Relaxed structures: Ge/Al0.75Ga0.25As0.375P0.625 on GaAs(110)

Each layer is strained to the substrate's lattice, and an alloy is one quasirandom cell.

Bulk Al0.75Ga0.25As0.375P0.625, strained in its (110) plane (12 Al, 6 As, 4 Ga and 10 P atoms), relaxed in r2SCAN+rVV10:
32
Lattice="7.9917 0 0 0 11.302 0 0 0 7.7364" pbc="T T T"
As 2.014 4.272 0.948
Al 0.002 5.69 0.918
Ga 3.993 11.263 0.921
As 5.978 4.274 0.953
Al 3.995 5.735 0.967
P 2.012 9.876 0.95
P 5.979 9.877 0.953
Al 0.001 11.217 0.965
As 4 1.404 2.914
As 7.988 1.4 2.914
Ga 1.998 2.847 2.945
Al 5.997 2.853 2.946
P 3.997 7.098 2.918
As 7.99 7.101 2.917
Ga 2.05 8.502 2.907
Al 5.941 8.503 2.907
Al 3.993 5.661 4.838
P 5.979 9.877 4.848
Al 0.001 11.2 4.838
P 2.013 4.27 4.856
P 5.979 4.275 4.853
Al 0.003 5.619 4.883
P 2.011 9.876 4.851
Ga 3.993 11.242 4.878
Al 2.047 2.795 6.726
Al 5.945 2.799 6.727
As 0.002 1.401 6.758
P 3.996 1.395 6.754
P 0.001 7.103 6.751
P 3.995 7.098 6.753
Al 2.005 8.454 6.763
Al 5.987 8.458 6.762

A superlattice of the two layers (24 Al, 12 As, 8 Ga, 64 Ge and 20 P atoms), relaxed in r2SCAN:
128
Lattice="7.9917 0 0 0 11.302 0 0 0 31.4603" pbc="T T T"
Ge 2.007 4.271 0.937
Ge 5.984 4.269 0.937
Ge 2.002 9.903 0.934
Ge 5.989 9.9 0.935
Ge 3.996 0.04 1.003
Ge -0.001 5.689 0.999
Ge 3.996 5.705 1.005
Ge 7.991 0.011 1.052
Ge -0.001 1.516 2.984
Ge 3.996 1.519 2.966
Ge 1.998 2.938 2.987
Ge 5.993 2.938 2.988
Ge -0.001 7.169 2.965
Ge 3.996 7.172 2.974
Ge 2 8.587 2.993
Ge 5.99 8.587 2.994
Ge -0.001 0.099 4.982
Ge 3.995 0.096 4.967
Ge 1.997 4.33 4.993
Ge 5.994 4.331 4.994
Ge -0.001 5.747 4.966
Ge 3.995 5.744 4.97
Ge 1.996 9.985 4.996
Ge 5.994 9.985 4.997
Ge -0.001 1.506 6.981
Ge 3.995 1.505 6.971
Ge 1.997 2.92 6.992
Ge 5.993 2.92 6.992
Ge -0.001 7.159 6.97
Ge 3.995 7.158 6.973
Ge 1.997 8.573 6.995
Ge 5.993 8.573 6.995
Ge -0.001 0.094 8.978
Ge 3.995 0.094 8.973
Ge 1.998 4.336 8.988
Ge 5.992 4.336 8.989
Ge -0.001 5.748 8.969
Ge 3.995 5.749 8.975
Ge 1.997 9.98 9.001
Ge 5.993 9.98 9.001
Ge -0.001 1.515 10.965
Ge 3.996 1.514 10.964
Ge 1.998 2.929 10.991
Ge 5.993 2.929 10.991
Ge -0.001 7.15 10.973
Ge 3.996 7.151 10.983
Ge 1.997 8.565 11.006
Ge 5.994 8.565 11.005
Ge 0 0.114 12.957
Ge 3.996 0.102 12.952
Ge 1.998 4.341 13.001
Ge 5.994 4.34 13.001
Ge 0 5.764 12.984
Ge 3.996 5.762 12.996
Ge 1.994 9.999 12.999
Ge 5.997 9.998 12.999
Ge 1.995 2.836 14.943
Ge 5.998 2.834 14.944
Ge 0.002 1.408 15.02
Ge 3.995 1.423 14.997
Ge 0.002 7.121 15.018
Ge 3.995 7.12 15.03
Ge 2 8.541 14.978
Ge 5.992 8.539 14.976
Al 0.001 11.166 16.945
Ga 3.994 11.208 16.913
As 2.006 4.202 16.988
As 5.986 4.202 16.99
Al 0.001 5.618 16.958
Al 3.996 5.655 17.005
P 2.012 9.829 16.977
P 5.98 9.828 16.977
As 4.001 1.309 18.936
As 7.988 1.308 18.926
Ga 2.049 8.409 18.905
Al 5.943 8.409 18.906
Ga 2.001 2.738 18.957
Al 5.995 2.744 18.961
P 3.998 7.011 18.952
As 7.989 7.018 18.953
P 5.98 4.193 20.85
P 2.012 9.791 20.846
P 5.979 9.792 20.841
Al 0.001 11.112 20.845
P 2.013 4.188 20.852
Al 0.004 5.533 20.903
Al 3.993 5.576 20.858
Ga 3.993 11.157 20.892
Al 2.048 2.712 22.72
Al 5.946 2.716 22.722
As 0.002 1.32 22.76
P 3.996 1.315 22.762
P 0.002 7.02 22.765
P 3.996 7.017 22.763
Al 2.005 8.37 22.755
Al 5.989 8.373 22.754
As 2.014 4.191 24.672
As 5.979 4.191 24.679
Al 0.001 5.607 24.664
Al 3.996 5.65 24.704
P 2.011 9.798 24.667
P 5.981 9.797 24.671
Al 0.001 11.135 24.701
Ga 3.994 11.18 24.661
P 3.998 7.019 26.648
Ga 2.05 8.421 26.615
Al 5.942 8.42 26.616
As 4.001 1.317 26.657
As 7.988 1.312 26.659
Ga 1.999 2.757 26.66
Al 5.996 2.763 26.665
As 7.99 7.022 26.659
P 2.014 4.185 28.553
P 5.979 4.192 28.551
Al 0.004 5.515 28.609
Al 3.993 5.563 28.553
P 2.013 9.78 28.554
P 5.979 9.784 28.55
Al 0.002 11.096 28.577
Ga 3.992 11.147 28.622
Al 5.941 2.756 30.45
P 3.996 1.346 30.475
As 0.001 1.359 30.462
Al 2.051 2.755 30.451
P 0.001 6.997 30.474
P 3.996 6.999 30.463
Al 2.001 8.356 30.458
Al 5.991 8.358 30.455
